Relaxed crystal structures

CaZn2AlSi (Imm2), relaxed in r2SCAN:
{"group": "Imm2", "cell": {"a": 4.057, "b": 4.118, "c": 10.911}, "sites": [["Ca", "2a", 0, 0, 0], ["Zn", "2a", 0, 0, 0.3864], ["Zn", "2b", 0, 0.5, 0.7466], ["Al", "2b", 0, 0.5, 0.2489], ["Si", "2a", 0, 0, 0.6069]]}

CaZn2AlSi (I4mm), relaxed in r2SCAN:
{"group": "I4mm", "cell": {"a": 4.146, "c": 10.781}, "sites": [["Ca", "2a", 0, 0, 0], ["Zn", "4b", 0, 0.5, 0.2403], ["Al", "2a", 0, 0, 0.3798], ["Si", "2a", 0, 0, 0.6073]]}

SmZn2Ga2 (I4/mmm), relaxed in r2SCAN:
{"group": "I4/mmm", "cell": {"a": 4.149, "c": 10.652}, "sites": [["Sm", "2a", 0, 0, 0], ["Zn", "4d", 0, 0.5, 0.25], ["Ga", "4e", 0, 0, 0.3853]]}

LaZn3Si (I4mm), relaxed in r2SCAN:
{"group": "I4mm", "cell": {"a": 4.198, "c": 10.633}, "sites": [["La", "2a", 0, 0, 0], ["Zn", "2a", 0, 0, 0.3799], ["Zn", "4b", 0, 0.5, 0.2474], ["Si", "2a", 0, 0, 0.6103]]}

La3Zn2 (I4/mmm), relaxed in r2SCAN:
{"group": "I4/mmm", "cell": {"a": 3.815, "c": 19.709}, "sites": [["La", "2a", 0, 0, 0], ["La", "4e", 0, 0, 0.1824], ["Zn", "4e", 0, 0, 0.4049]]}

La3Zn2 (P4/mbm), relaxed in r2SCAN:
{"group": "P4/mbm", "cell": {"a": 8.674, "c": 3.878}, "sites": [["La", "2a", 0, 0, 0], ["La", "4h", 0.1632, 0.6632, 0.5], ["Zn", "4g", 0.371, 0.871, 0]]}
